Relaxed point defects in CaGa2O4 (Pna21)

Each is one defect in a periodic cell, named by the atoms that it adds and removes. Nearby atoms may have rearranged, and its site needn't be the most stable one. Unless it was free, the lattice is the bulk crystal's, which may come from another functional.

Sn in place of one Ga atom (Ca16Ga31O64Sn, charge +1), loosely relaxed in HSE06:
112
Lattice="0 7.7279 9.1339 0 7.7279 -9.1339 -10.3278 7.7279 0" pbc="T T T"
Ga -6.366 13.79 -7.533
O -8.219 13.859 -7.486
O -4.666 10.211 -7.374
O -3.135 7.927 -6.213
Ga -3.616 9.701 -5.973
O -1.884 10.344 -5.974
Ga -8.997 13.071 -5.971
O -0.435 5.864 -5.909
O -5.602 13.458 -5.897
Ca -1.184 7.691 -4.569
Ca -6.352 11.622 -4.547
O -4.235 10.524 -4.421
O -8.212 13.494 -4.357
O -9.389 16.49 -4.438
O -3.041 13.549 -4.342
Ca -1.973 11.572 -4.111
Ca -6.988 15.373 -4.143
O -4.813 7.882 -3.572
O -9.995 11.411 -3.569
O -4.822 15.652 -3.58
O -10.054 19.098 -3.602
Ga -4.18 6.264 -3.002
Ga -3.977 9.378 -2.974
Ga -9.117 9.923 -2.988
Ga -9.366 13.031 -2.995
Ga -4.199 14.041 -2.99
Ga -9.135 17.592 -2.99
O -2.124 9.334 -2.913
O -7.263 9.988 -2.932
O -7.297 17.77 -2.935
O -0.49 6.399 -2.78
O -5.659 12.957 -2.802
O -7.219 7.481 -1.664
O -1.99 11.846 -1.659
O -7.198 15.25 -1.672
O -2.005 4.09 -1.631
Ga -1.317 2.381 -1.412
Ga -1.567 5.874 -1.402
O -3.319 6.472 -1.414
Ga -6.511 9.195 -1.414
Ga -1.346 10.113 -1.4
O -8.469 12.829 -1.429
Ga -6.736 13.467 -1.416
Ga -1.633 13.63 -1.355
O -3.35 14.249 -1.393
Ga -6.505 16.96 -1.434
O -9.909 17.316 -1.356
O -4.739 17.487 -1.356
O -8.42 20.527 -1.373
O -9.873 9.602 -1.336
O -4.742 9.715 -1.338
Ca -3.967 3.83 0.023
Ca -4.011 11.557 0.024
Ca -9.154 15.477 -0.007
Ca -9.154 7.788 0.064
O -6.113 12.622 0.119
O -2.096 1.992 0.221
O -6.093 4.903 0.169
O -0.964 6.692 0.154
O -7.292 9.607 0.208
O -2.134 9.703 0.216
O -0.947 14.42 0.162
O -7.288 17.36 0.193
Ca -3.321 7.775 0.435
Ca -8.473 11.52 0.392
Ca -3.325 15.552 0.462
Ca -8.462 19.25 0.507
O -5.504 7.543 0.974
O -0.325 11.764 1.003
O -5.493 15.27 0.974
O -0.268 4.082 1.116
Ga -0.968 2.459 1.601
Ga -1.211 5.564 1.607
Ga -6.135 9.152 1.572
Ga -0.967 10.151 1.578
O -3.049 13.144 1.637
Ga -1.201 13.253 1.589
Ga -6.35 13.774 1.553
O -8.204 13.87 1.575
Ga -6.142 16.876 1.551
O -3.053 5.432 1.667
O -9.843 9.092 1.793
O -4.689 10.252 1.797
O -9.833 16.795 1.774
O -3.15 7.939 2.909
O -8.264 11.371 2.938
O -8.3 19.088 2.938
Ga -9.002 13.064 3.032
O -7.019 8.945 3.147
Ga -3.822 13.944 3.142
O -7.022 16.681 3.127
O -0.404 5.934 3.239
Ga -3.831 6.232 3.168
Ga -8.748 9.59 3.161
Ga -3.596 9.723 3.159
O -1.831 10.289 3.176
O -5.593 13.436 3.196
Ga -8.76 17.302 3.162
Ca -1.213 7.812 4.504
Ca -6.287 11.586 4.526
O -4.193 10.551 4.708
O -8.169 13.532 4.669
O -9.373 16.487 4.718
O -3.041 13.524 4.766
Ca -1.838 11.631 5.009
Ca -6.952 15.437 4.975
Sn -9.367 13.079 6.116
O -2.101 9.322 6.218
Ga -3.953 9.41 6.155
O -5.672 12.94 6.327
O -0.545 6.518 6.4
Ga -6.657 13.468 7.766

Sn in place of one Ga atom (Ca16Ga31O64Sn, atomic moments summing to 0.7 μB), loosely relaxed in HSE06:
112
Lattice="0 7.7279 9.1339 0 7.7279 -9.1339 -10.3278 7.7279 0" pbc="T T T"
O -8.228 13.832 -7.555
Ga -6.372 13.781 -7.567
O -4.64 10.225 -7.345
O -3.09 7.972 -6.203
O -0.413 5.934 -5.957
O -1.865 10.441 -5.96
Ga -8.99 13.099 -6.001
Ga -3.575 9.747 -5.938
O -5.627 13.404 -5.94
Ca -6.342 11.599 -4.572
Ca -1.136 7.731 -4.54
O -4.239 10.528 -4.397
O -8.23 13.537 -4.378
O -3.161 13.513 -4.389
O -9.404 16.622 -4.362
Ca -1.813 11.74 -4.09
Ca -7.079 15.463 -4.073
O -4.796 7.888 -3.555
O -9.983 11.382 -3.588
O -4.88 15.648 -3.552
O -9.938 19.305 -3.548
Ga -4.12 6.284 -3.002
Ga -3.947 9.394 -2.962
Ga -9.122 9.888 -2.98
Ga -9.346 13 -3.014
Ga -4.259 14.017 -3.009
O -2.096 9.316 -2.905
O -7.267 9.889 -2.913
O -7.229 17.682 -2.94
Ga -9.084 17.808 -2.939
O -0.456 6.38 -2.789
O -5.701 12.913 -2.798
O -1.992 4.094 -1.637
O -7.148 7.371 -1.597
O -2.102 11.79 -1.6
O -7.209 15.217 -1.598
O -8.457 12.752 -1.452
O -8.188 20.135 -1.499
Ga -1.329 2.375 -1.405
Ga -1.525 5.877 -1.4
O -3.254 6.515 -1.424
Ga -6.487 9.111 -1.391
Ga -1.346 10.103 -1.387
Ga -6.743 13.433 -1.398
Ga -1.725 13.594 -1.394
O -3.461 14.193 -1.371
Ga -6.486 16.927 -1.396
O -9.898 9.561 -1.344
O -4.732 9.682 -1.316
O -9.884 17.394 -1.326
O -4.711 17.432 -1.309
Ca -3.928 3.821 0.037
Ca -4.016 11.565 0.013
Ca -9.13 15.511 0.008
O -0.909 6.697 0.144
Ca -9.148 7.808 0.082
O -0.955 14.407 0.08
O -2.105 1.984 0.228
O -6 4.874 0.198
O -7.311 9.579 0.204
O -2.121 9.672 0.237
O -6.124 12.621 0.154
O -7.271 17.337 0.226
Ca -3.324 7.769 0.433
Ca -8.451 11.54 0.436
Ca -3.348 15.558 0.44
Ca -8.496 19.201 0.498
O -0.291 4.06 1.033
O -5.492 7.551 1.01
O -0.343 11.779 1.018
O -5.482 15.28 1.04
Ga -0.978 2.465 1.609
O -3.033 5.464 1.622
Ga -1.182 5.556 1.58
Ga -6.159 9.15 1.59
Ga -0.979 10.166 1.592
O -3.044 13.191 1.628
Ga -1.198 13.294 1.557
Ga -6.352 13.78 1.589
O -8.204 13.877 1.607
Ga -6.119 16.898 1.595
O -9.877 9.074 1.837
O -4.72 10.265 1.806
O -9.817 16.842 1.773
O -3.181 7.939 2.913
O -8.27 11.378 2.907
O -8.307 19.108 2.948
Ga -3.873 6.218 3.118
O -7.071 8.909 3.138
Ga -8.982 13.085 3.114
Ga -3.791 13.989 3.147
O -0.407 5.926 3.208
Ga -8.776 9.619 3.194
Ga -3.625 9.723 3.162
O -1.853 10.284 3.186
O -5.556 13.457 3.22
O -7.008 16.742 3.172
Ga -8.765 17.325 3.186
Ca -1.259 7.798 4.466
Ca -6.312 11.64 4.575
O -4.213 10.541 4.717
O -8.09 13.53 4.672
O -9.404 16.476 4.707
O -2.987 13.548 4.756
Ca -1.854 11.61 5.031
Ca -6.937 15.442 4.986
O -0.909 6.3 6.162
O -2.126 9.327 6.222
Ga -3.981 9.395 6.162
Sn -9.31 13.366 6.274
O -5.522 12.869 6.353
Ga -6.592 13.331 7.753

Sn in place of one Ga atom (Ca16Ga31O64Sn, charge -1), loosely relaxed in HSE06:
112
Lattice="0 7.7279 9.1339 0 7.7279 -9.1339 -10.3278 7.7279 0" pbc="T T T"
O -8.248 13.835 -7.612
Ga -6.395 13.775 -7.618
O -4.636 10.23 -7.334
O -3.074 7.977 -6.212
O -0.407 5.987 -5.989
O -1.862 10.457 -5.954
Ga -8.996 13.119 -6.038
O -5.676 13.387 -5.985
Ga -3.565 9.748 -5.928
Ca -6.327 11.587 -4.606
Ca -1.087 7.781 -4.524
O -4.27 10.489 -4.396
O -3.309 13.391 -4.446
O -8.261 13.568 -4.402
O -9.393 16.727 -4.297
Ca -1.749 11.836 -4.106
Ca -7.103 15.487 -4.056
O -4.77 7.87 -3.578
O -9.98 11.382 -3.583
O -4.879 15.62 -3.556
O -9.925 19.42 -3.516
Ga -4.087 6.279 -3.006
Ga -3.929 9.378 -2.961
Ga -9.126 9.881 -2.966
Ga -9.339 13.002 -3.023
Ga -4.291 13.969 -3.025
O -7.157 17.626 -2.96
O -2.081 9.302 -2.898
O -7.274 9.843 -2.885
Ga -8.992 17.998 -2.869
O -0.438 6.393 -2.789
O -5.76 12.89 -2.804
O -1.995 4.114 -1.633
O -6.993 7.293 -1.583
O -2.114 11.787 -1.58
O -7.208 15.199 -1.565
O -8.044 19.856 -1.646
Ga -1.339 2.392 -1.394
Ga -1.507 5.894 -1.401
O -3.216 6.567 -1.441
Ga -6.458 9.06 -1.377
Ga -1.319 10.122 -1.405
O -8.478 12.743 -1.442
Ga -6.759 13.414 -1.381
Ga -1.758 13.614 -1.449
O -3.539 14.124 -1.359
Ga -6.469 16.906 -1.382
O -9.91 9.588 -1.33
O -4.716 9.672 -1.314
O -4.685 17.384 -1.292
O -9.847 17.45 -1.3
Ca -3.92 3.808 0.038
Ca -9.188 7.797 0.047
Ca -4.013 11.586 -0.006
Ca -9.12 15.522 0.014
O -0.887 6.702 0.146
O -1.051 14.447 0.067
O -2.115 1.982 0.232
O -5.982 4.843 0.195
O -7.312 9.556 0.196
O -2.096 9.668 0.225
O -6.149 12.611 0.18
O -7.257 17.319 0.239
Ca -3.318 7.786 0.423
Ca -3.36 15.546 0.416
Ca -8.507 19.182 0.437
Ca -8.463 11.529 0.459
O -0.318 4.048 0.997
O -5.469 7.548 1.048
O -0.342 11.81 1.03
O -5.481 15.271 1.079
Ga -1.221 13.321 1.543
Ga -0.983 2.459 1.614
O -3.04 5.478 1.586
Ga -1.182 5.551 1.572
Ga -6.171 9.144 1.595
Ga -0.975 10.187 1.581
O -3.063 13.178 1.641
Ga -6.366 13.774 1.619
Ga -6.113 16.897 1.616
O -8.215 13.892 1.653
O -4.718 10.252 1.788
O -9.809 16.864 1.768
O -9.87 9.084 1.855
O -3.184 7.926 2.925
O -8.278 11.403 2.913
O -8.311 19.13 2.937
Ga -3.923 6.212 3.076
O -7.084 8.924 3.144
Ga -3.628 9.715 3.149
O -0.425 5.914 3.201
Ga -8.787 9.65 3.233
O -1.858 10.288 3.173
Ga -8.979 13.112 3.2
O -5.548 13.45 3.24
Ga -3.785 14.001 3.157
O -7.006 16.774 3.195
Ga -8.765 17.35 3.185
Ca -1.254 7.807 4.453
Ca -6.319 11.648 4.6
O -4.217 10.519 4.708
O -2.957 13.542 4.747
O -8.098 13.569 4.736
O -9.424 16.506 4.696
Ca -1.865 11.592 5.036
Ca -6.935 15.448 5.009
O -1.103 6.271 6.046
Ga -3.989 9.373 6.155
O -2.13 9.352 6.225
O -5.402 12.778 6.364
Sn -9.329 13.51 6.443
Ga -6.568 13.205 7.7

Bi in place of one Ca atom (BiCa15Ga32O64, charge +3), loosely relaxed in r2SCAN:
112
Lattice="0 7.7279 9.1339 0 7.7279 -9.1339 -10.3278 7.7279 0" pbc="T T T"
Ga -6.411 13.849 -7.496
O -4.701 10.185 -7.396
O -8.264 13.767 -7.391
O -3.111 7.974 -6.241
O -1.833 10.449 -6.096
Ga -3.573 9.764 -6.001
Ga -8.993 12.87 -5.903
O -5.612 13.552 -5.855
O -0.436 5.715 -5.778
Ca -1.178 7.64 -4.49
O -4.177 10.624 -4.459
Ca -6.305 11.707 -4.455
O -9.403 16.456 -4.445
O -2.998 5.885 -4.305
O -8.156 13.339 -4.276
O -3.043 13.6 -4.314
Ca -1.825 11.701 -4.184
Ca -6.995 15.313 -4.169
O -9.843 19.281 -3.859
O -4.825 7.992 -3.541
O -10.033 11.379 -3.45
O -4.879 15.659 -3.493
Ga -9.116 17.726 -3.118
Ga -4.164 6.382 -2.956
O -2.083 9.333 -2.966
Ga -3.935 9.488 -2.992
Ga -9.106 9.852 -3.035
O -7.251 10.058 -2.998
O -7.262 17.799 -3.047
Ga -9.331 12.969 -2.904
Ga -4.181 14.055 -2.936
O -0.335 6.468 -2.63
O -5.628 12.953 -2.566
O -2.024 4.094 -1.659
O -1.994 11.844 -1.721
O -7.328 15.282 -1.73
O -7.22 7.623 -1.621
Ga -1.279 2.385 -1.479
Ga -6.485 9.312 -1.475
Ga -6.528 16.994 -1.534
O -9.871 17.468 -1.459
Ga -1.559 5.862 -1.389
O -3.272 6.546 -1.382
O -9.86 9.497 -1.379
Ga -1.344 10.137 -1.444
Ga -1.559 13.615 -1.389
O -4.761 17.515 -1.357
O -4.731 9.85 -1.341
O -3.317 14.193 -1.338
O -8.434 12.837 -1.209
Ga -6.623 13.663 -1.209
Ca -9.271 15.587 -0.212
Ca -9.215 7.585 -0.112
Ca -3.994 3.863 -0.027
Ca -3.937 11.64 0.013
O -2.107 1.994 0.149
O -7.331 17.393 0.093
O -6.109 4.954 0.203
O -0.918 6.635 0.186
O -2.121 9.719 0.183
O -7.315 9.911 0.211
O -0.984 14.383 0.207
O -6.333 12.665 0.407
Ca -3.344 7.817 0.457
Ca -3.295 15.522 0.464
Ca -8.431 19.314 0.465
Bi -8.312 11.759 0.636
O -5.596 15.179 0.685
O -5.637 7.615 0.832
O -0.115 3.971 0.914
O -0.271 11.749 1.081
Ga -6.128 16.861 1.365
Ga -0.935 2.317 1.508
Ga -1.171 5.496 1.596
Ga -6.111 9.214 1.568
Ga -0.961 10.125 1.576
O -3.028 5.377 1.655
O -9.86 8.903 1.702
O -3.05 13.129 1.714
Ga -1.182 13.23 1.659
O -8.393 13.63 1.75
O -9.87 16.692 1.704
O -4.669 10.298 1.782
Ga -6.547 14.121 1.869
O -8.335 11.207 2.768
O -7.117 16.099 2.766
O -3.188 7.932 2.863
Ga -8.709 17.111 3.049
O -8.167 18.898 2.986
O -7.031 8.812 3.074
Ga -8.776 9.345 3.081
Ga -3.804 6.206 3.166
Ga -3.588 9.724 3.165
O -1.806 10.239 3.19
Ga -3.795 13.99 3.194
O -0.539 5.69 3.309
O -5.605 13.607 3.346
Ga -9.153 12.795 3.451
Ca -1.192 7.747 4.552
O -4.184 10.579 4.708
Ca -6.228 11.695 4.678
O -9.295 16.408 4.668
O -8.112 13.455 4.806
Ca -1.844 11.647 4.965
Ca -6.957 15.384 4.994
O -2.092 9.298 6.175
Ga -3.943 9.422 6.16
Ga -9.308 13.107 6.208
O -0.456 6.449 6.38
O -5.64 13.037 6.413
O -8.481 12.989 7.814
Ga -6.687 13.575 7.817

Bi in place of one Ca atom (BiCa15Ga32O64, charge +1), loosely relaxed in r2SCAN:
112
Lattice="0 7.7279 9.1339 0 7.7279 -9.1339 -10.3278 7.7279 0" pbc="T T T"
Ga -6.366 13.787 -7.542
O -8.243 13.942 -7.48
O -4.64 10.253 -7.394
O -3.137 7.95 -6.24
Ga -3.586 9.736 -5.984
O -1.8 10.287 -5.964
Ga -9.022 13.079 -5.976
O -0.462 5.877 -5.894
O -5.613 13.48 -5.886
Ca -1.215 7.732 -4.566
Ca -6.35 11.595 -4.582
O -4.19 10.575 -4.436
O -8.206 13.462 -4.358
O -9.392 16.49 -4.435
O -3.012 13.581 -4.346
Ca -1.852 11.642 -4.148
Ca -7.009 15.373 -4.135
O -4.829 7.921 -3.571
O -4.836 15.631 -3.588
O -10.006 19.156 -3.557
O -10.025 11.394 -3.539
Ga -4.194 6.295 -2.988
Ga -3.943 9.416 -2.989
Ga -9.108 9.91 -3.006
Ga -9.367 13.024 -2.984
Ga -4.194 14.016 -2.988
Ga -9.118 17.653 -2.994
O -2.086 9.328 -2.933
O -7.259 10.024 -2.934
O -7.257 17.734 -2.946
O -0.484 6.415 -2.784
O -5.638 12.898 -2.779
O -2.039 4.1 -1.656
O -7.168 7.501 -1.702
O -2.031 11.846 -1.67
O -7.204 15.221 -1.673
Ga -1.34 2.393 -1.443
Ga -1.568 5.888 -1.403
O -3.324 6.488 -1.396
Ga -6.47 9.213 -1.445
Ga -1.317 10.136 -1.421
O -8.484 12.822 -1.402
Ga -6.731 13.439 -1.408
Ga -1.575 13.625 -1.412
O -3.314 14.247 -1.401
Ga -6.484 16.925 -1.429
O -8.495 20.616 -1.371
O -9.884 9.55 -1.337
O -4.712 9.745 -1.335
O -9.866 17.35 -1.326
O -4.704 17.435 -1.331
Ca -3.983 3.878 -0.031
Bi -9.182 7.749 0.005
Ca -3.978 11.594 -0.014
Ca -9.136 15.465 -0.017
O -2.11 1.968 0.185
O -6.15 4.878 0.169
O -0.956 6.702 0.161
O -7.341 9.565 0.183
O -2.134 9.723 0.194
O -6.137 12.609 0.161
O -0.956 14.467 0.174
O -7.291 17.339 0.191
Ca -3.296 7.794 0.442
Ca -3.36 15.556 0.435
Ca -8.498 19.221 0.417
Ca -8.44 11.571 0.462
O -5.496 7.533 0.94
O -0.306 4.043 1
O -0.342 11.806 0.965
O -5.522 15.274 0.979
Ga -6.13 9.143 1.548
Ga -0.977 2.436 1.555
Ga -1.205 5.534 1.592
Ga -0.97 10.173 1.558
O -3.094 13.18 1.627
Ga -1.245 13.257 1.607
Ga -6.386 13.788 1.591
Ga -6.126 16.911 1.561
O -3.066 5.43 1.655
O -9.829 9.019 1.719
O -8.248 13.857 1.655
O -4.703 10.271 1.77
O -9.832 16.808 1.755
O -3.123 7.965 2.901
O -8.296 11.334 2.908
O -8.306 19.116 2.877
O -7.025 8.899 3.118
Ga -3.6 9.751 3.149
O -1.86 10.399 3.132
Ga -8.753 17.321 3.145
Ga -3.827 6.254 3.165
Ga -8.749 9.554 3.154
Ga -9.011 13.046 3.172
Ga -3.854 13.982 3.153
O -6.986 16.751 3.164
O -0.459 5.831 3.262
O -5.638 13.496 3.26
Ca -1.187 7.715 4.562
Ca -6.345 11.606 4.572
O -4.21 10.566 4.711
O -9.361 16.478 4.695
O -8.189 13.46 4.784
O -3.04 13.576 4.771
Ca -1.87 11.657 5.004
Ca -6.988 15.374 4.954
Ga -3.954 9.392 6.14
O -2.089 9.312 6.183
Ga -9.357 13.043 6.155
O -0.436 6.478 6.408
O -5.631 12.893 6.367
Ga -6.716 13.437 7.735

Bi in place of one Ca atom (BiCa15Ga32O64, charge +2, atomic moments summing to 0.9 μB), loosely relaxed in r2SCAN:
112
Lattice="0 7.7279 9.1339 0 7.7279 -9.1339 -10.3278 7.7279 0" pbc="T T T"
O -8.255 13.831 -7.455
Ga -6.396 13.801 -7.535
O -4.714 10.229 -7.361
O -3.146 7.956 -6.248
Ga -3.606 9.742 -5.979
O -1.843 10.359 -6.011
Ga -9.009 12.973 -5.957
O -5.625 13.529 -5.875
O -0.451 5.804 -5.836
Ca -1.204 7.692 -4.54
Ca -6.335 11.658 -4.529
O -4.197 10.589 -4.429
O -3.021 13.58 -4.353
O -9.384 16.455 -4.432
O -8.185 13.413 -4.328
Ca -6.989 15.348 -4.167
Ca -1.837 11.659 -4.147
O -9.947 19.161 -3.672
O -4.834 15.645 -3.55
O -4.859 7.959 -3.541
O -10.031 11.397 -3.497
Ga -4.205 6.335 -2.978
Ga -3.932 9.436 -2.983
Ga -9.101 9.903 -2.991
Ga -9.374 13.019 -2.98
Ga -4.169 14.03 -2.981
Ga -9.116 17.655 -3.023
O -7.258 17.76 -2.975
O -2.08 9.316 -2.941
O -7.243 10.048 -2.945
O -0.445 6.442 -2.732
O -5.63 12.926 -2.719
O -2.049 4.108 -1.653
O -1.998 11.827 -1.682
O -7.244 15.246 -1.71
O -7.217 7.544 -1.639
Ga -6.45 9.22 -1.465
Ga -6.497 16.956 -1.465
Ga -1.302 2.412 -1.436
Ga -1.59 5.891 -1.404
O -3.324 6.53 -1.397
Ga -1.322 10.116 -1.419
Ga -6.683 13.528 -1.362
Ga -1.561 13.611 -1.4
O -3.33 14.177 -1.37
O -9.868 17.361 -1.362
O -8.504 20.631 -1.37
O -9.836 9.643 -1.294
O -4.695 9.759 -1.317
O -8.491 12.891 -1.321
O -4.723 17.46 -1.331
Ca -9.17 7.64 -0.061
Ca -9.18 15.516 -0.08
Ca -3.996 3.85 -0.01
Ca -3.929 11.606 -0.011
O -2.127 1.984 0.178
O -6.129 4.906 0.167
O -0.952 6.693 0.156
O -7.275 9.702 0.198
O -2.13 9.735 0.206
O -6.247 12.572 0.211
O -0.971 14.413 0.179
O -7.314 17.348 0.153
Ca -3.338 7.829 0.433
Ca -3.311 15.519 0.437
Ca -8.454 19.271 0.443
Bi -8.455 11.596 0.466
O -5.544 15.219 0.825
O -0.29 4.026 0.948
O -5.569 7.575 0.913
O -0.281 11.768 1.072
Ga -6.145 16.853 1.491
Ga -0.978 2.368 1.551
O -3.066 5.405 1.648
Ga -1.22 5.553 1.581
Ga -6.101 9.185 1.59
Ga -0.963 10.143 1.587
Ga -1.206 13.25 1.621
O -8.296 13.706 1.594
Ga -6.404 13.838 1.641
O -9.809 9.05 1.703
O -3.069 13.141 1.672
O -4.662 10.289 1.779
O -9.871 16.719 1.766
O -8.358 11.322 2.793
O -3.161 7.949 2.871
O -7.094 16.382 2.983
O -8.225 19.003 2.958
O -7.008 8.972 3.148
Ga -8.776 9.491 3.142
Ga -8.748 17.219 3.125
O -0.484 5.813 3.25
Ga -3.828 6.237 3.158
Ga -3.585 9.739 3.169
O -1.815 10.288 3.197
Ga -9.054 13.032 3.221
Ga -3.828 13.971 3.167
O -5.625 13.498 3.262
Ca -1.195 7.753 4.554
Ca -6.306 11.608 4.612
O -4.19 10.574 4.722
O -9.341 16.455 4.725
O -8.174 13.44 4.77
O -3.035 13.599 4.8
Ca -1.861 11.66 4.991
Ca -7.004 15.367 4.996
O -2.076 9.307 6.209
Ga -3.936 9.407 6.161
Ga -9.358 13.036 6.16
O -0.468 6.437 6.362
O -5.665 12.962 6.358
Ga -6.73 13.482 7.756

Bi in place of one Ca atom (BiCa15Ga32O64, charge +3), loosely relaxed in HSE06:
112
Lattice="0 7.7279 9.1339 0 7.7279 -9.1339 -10.3278 7.7279 0" pbc="T T T"
O -8.235 14.137 -7.6
O -4.584 10.236 -7.432
O -3.157 7.993 -6.135
Ga -3.579 9.77 -5.98
O -1.809 10.338 -5.992
Ga -9.01 13.18 -6
O -0.411 6.013 -5.947
O -5.628 13.518 -5.949
Ca -6.329 11.624 -4.579
Ca -1.222 7.726 -4.485
O -4.249 10.508 -4.422
O -3.029 13.558 -4.357
O -9.391 16.463 -4.443
O -8.232 13.419 -4.349
Ca -1.824 11.655 -4.158
Ca -6.968 15.334 -4.109
O -9.979 19.096 -3.691
O -4.806 15.617 -3.533
O -10.086 11.252 -3.28
O -5.119 7.965 -3.074
Ga -9.094 9.758 -3.022
Ga -9.361 12.927 -2.959
Ga -9.11 17.64 -3.009
O -7.253 17.694 -2.978
Ga -4.256 6.325 -2.887
O -2.185 9.292 -2.875
Ga -4.022 9.474 -2.901
O -7.276 9.82 -2.93
Ga -4.121 14.026 -2.946
O -0.532 6.245 -2.832
O -5.591 12.937 -2.779
O -1.956 11.854 -1.686
O -7.185 15.212 -1.659
O -2.044 4.021 -1.576
Ga -1.317 2.327 -1.456
Ga -6.429 9.042 -1.476
Ga -1.454 13.621 -1.469
Ga -6.477 16.918 -1.456
O -8.529 20.321 -1.493
Ga -1.562 5.807 -1.389
Ga -1.345 10.118 -1.415
O -8.416 12.778 -1.424
Ga -6.695 13.444 -1.413
O -3.166 14.278 -1.389
O -9.9 17.326 -1.371
O -3.319 6.383 -1.34
O -7.503 7.373 -1.346
O -9.853 9.275 -1.327
O -4.808 9.881 -1.27
O -4.699 17.43 -1.323
Ca -3.993 3.907 -0.037
Ca -3.959 11.614 0.039
Ca -9.132 15.481 -0.009
O -0.919 6.646 0.139
Bi -9.042 7.873 0.105
O -0.568 14.479 0.08
O -2.004 1.851 0.178
O -6.188 4.86 0.191
O -7.415 9.46 0.204
O -2.154 9.72 0.202
O -6.099 12.651 0.171
O -7.274 17.354 0.152
Ca -3.464 15.634 0.401
Ca -8.65 19.083 0.354
Ca -3.213 7.735 0.47
Ca -8.37 11.626 0.485
O -5.455 7.587 0.854
O -0.434 11.855 0.942
O -0.255 4.011 1.004
O -5.553 15.323 1.026
Ga -6.307 6.116 1.516
Ga -6.126 16.986 1.531
Ga -0.982 2.443 1.552
Ga -1.179 5.498 1.58
Ga -6.095 9.139 1.577
Ga -1.032 10.235 1.568
O -3.014 13.359 1.588
Ga -1.181 13.359 1.584
Ga -6.376 13.817 1.591
O -3.038 5.453 1.669
O -9.793 9.009 1.723
O -8.227 13.851 1.666
O -9.816 16.966 1.673
O -4.757 10.334 1.847
O -8.356 19.235 2.794
O -3.159 7.988 2.914
O -8.256 11.305 2.895
O -7.03 8.8 3.091
O -1.899 10.462 3.141
O -6.99 16.915 3.135
Ga -8.768 17.424 3.093
O -0.43 5.819 3.225
Ga -3.824 6.262 3.17
Ga -8.697 9.55 3.207
Ga -3.614 9.769 3.18
Ga -9 13.012 3.154
Ga -3.826 14.022 3.159
O -5.611 13.559 3.258
Ca -1.181 7.685 4.529
Ca -6.312 11.63 4.584
O -9.376 16.499 4.584
O -8.168 13.461 4.743
O -4.197 10.566 4.755
O -3.138 13.633 4.84
Ca -6.973 15.367 4.75
Ca -1.908 11.668 5.072
Ga -9.349 12.966 6.063
O -2.074 9.283 6.179
Ga -3.934 9.381 6.161
O -0.41 6.4 6.281
O -5.723 12.961 6.38
Ga -6.85 13.257 7.752

Bi in place of one Ca atom (BiCa15Ga32O64, charge +2, atomic moments summing to 0.9 μB), relaxed in HSE06:
112
Lattice="0 7.7279 9.1339 0 7.7279 -9.1339 -10.3278 7.7279 0" pbc="T T T"
O -8.224 14.008 -7.516
O -4.623 10.233 -7.405
O -3.16 7.964 -6.173
Ga -3.584 9.746 -5.985
O -1.813 10.311 -5.988
Ga -9.003 13.127 -5.98
O -0.425 5.936 -5.921
O -5.603 13.489 -5.92
Ca -6.33 11.624 -4.569
Ca -1.209 7.714 -4.517
O -9.402 16.491 -4.453
O -4.221 10.534 -4.436
O -8.214 13.463 -4.35
O -3.022 13.555 -4.346
Ca -1.84 11.63 -4.15
Ca -6.983 15.364 -4.123
O -4.82 15.617 -3.555
O -9.998 19.129 -3.603
O -10.038 11.348 -3.457
O -4.971 7.935 -3.329
Ga -3.985 9.438 -2.956
Ga -9.113 9.854 -3.023
Ga -9.356 12.988 -2.975
Ga -4.156 14.019 -2.965
Ga -9.124 17.641 -3.007
O -7.269 17.711 -2.96
Ga -4.209 6.309 -2.939
O -2.141 9.311 -2.909
O -7.278 9.937 -2.935
O -0.499 6.333 -2.794
O -5.615 12.927 -2.774
O -1.994 11.838 -1.663
O -7.192 15.218 -1.657
O -2.02 4.047 -1.613
O -7.309 7.465 -1.528
Ga -1.353 2.336 -1.44
Ga -1.554 5.833 -1.391
O -3.305 6.425 -1.37
Ga -6.474 9.187 -1.442
O -9.89 9.424 -1.354
Ga -1.335 10.115 -1.419
O -8.44 12.785 -1.424
Ga -6.714 13.445 -1.408
Ga -1.521 13.608 -1.44
O -3.241 14.253 -1.395
Ga -6.491 16.926 -1.441
O -9.894 17.317 -1.364
O -8.499 20.49 -1.422
O -4.769 9.827 -1.324
O -4.719 17.45 -1.346
Ca -3.994 3.876 -0.023
Bi -9.106 7.804 0.034
Ca -3.972 11.594 0.018
Ca -9.142 15.485 -0.002
O -0.797 14.463 0.13
O -2.07 1.898 0.193
O -6.157 4.881 0.179
O -0.927 6.656 0.153
O -7.37 9.54 0.198
O -2.136 9.699 0.196
O -6.117 12.635 0.164
O -7.278 17.357 0.174
Ca -3.404 15.564 0.435
Ca -8.55 19.178 0.404
Ca -3.25 7.744 0.463
Ca -8.408 11.613 0.483
O -5.47 7.559 0.915
O -0.283 4.018 1.011
O -0.373 11.818 0.963
O -5.532 15.292 1.004
Ga -6.131 16.934 1.547
Ga -0.98 2.433 1.553
Ga -1.184 5.51 1.59
Ga -6.329 6.087 1.562
Ga -6.116 9.141 1.562
Ga -1.001 10.198 1.559
O -3.039 13.27 1.61
Ga -1.201 13.29 1.602
Ga -6.376 13.799 1.593
O -3.04 5.439 1.669
O -9.805 9.019 1.707
O -8.228 13.846 1.667
O -9.827 16.888 1.723
O -4.724 10.287 1.803
O -3.136 7.97 2.92
O -8.284 11.321 2.913
O -8.321 19.168 2.862
O -7.034 8.848 3.098
O -1.89 10.44 3.122
O -7.005 16.793 3.137
Ga -8.761 17.368 3.121
O -0.432 5.828 3.238
Ga -3.814 6.25 3.173
Ga -8.724 9.552 3.17
Ga -3.605 9.753 3.158
Ga -8.998 13.032 3.17
O -5.608 13.498 3.245
Ga -3.834 13.988 3.16
Ca -1.177 7.683 4.559
Ca -6.325 11.626 4.589
O -9.373 16.494 4.644
O -4.213 10.551 4.722
O -8.183 13.461 4.773
O -3.082 13.59 4.806
Ca -7.012 15.386 4.881
Ca -1.883 11.651 5.034
Ga -3.957 9.386 6.143
Ga -9.351 13.001 6.121
O -2.098 9.296 6.182
O -0.428 6.423 6.351
O -5.667 12.935 6.377
Ga -6.77 13.359 7.744
